Relaxed crystal structures

Ag2InGaO4 (P-3m1), relaxed in HSE06:
{"group": "P-3m1", "cell": {"a": 3.143, "c": 12.531}, "sites": [["Ag", "2d", "1/3", "2/3", 0.2573], ["In", "1a", 0, 0, 0], ["Ga", "1b", 0, 0, 0.5], ["O", "2d", "1/3", "2/3", 0.0908], ["O", "2d", "1/3", "2/3", 0.4242]]}

Ag2InGaO4 (P2/m), relaxed in HSE06:
{"group": "P2/m", "cell": {"a": 5.462, "b": 3.144, "c": 6.505, "beta": 106.67}, "sites": [["In", "1a", 0, 0, 0], ["Ga", "1e", 0.5, 0.5, 0], ["Ag", "1g", 0.5, 0, 0.5], ["Ag", "1f", 0, 0.5, 0.5], ["O", "2m", 0.4071, 0, 0.1647], ["O", "2n", 0.8668, 0.5, 0.1658]]}
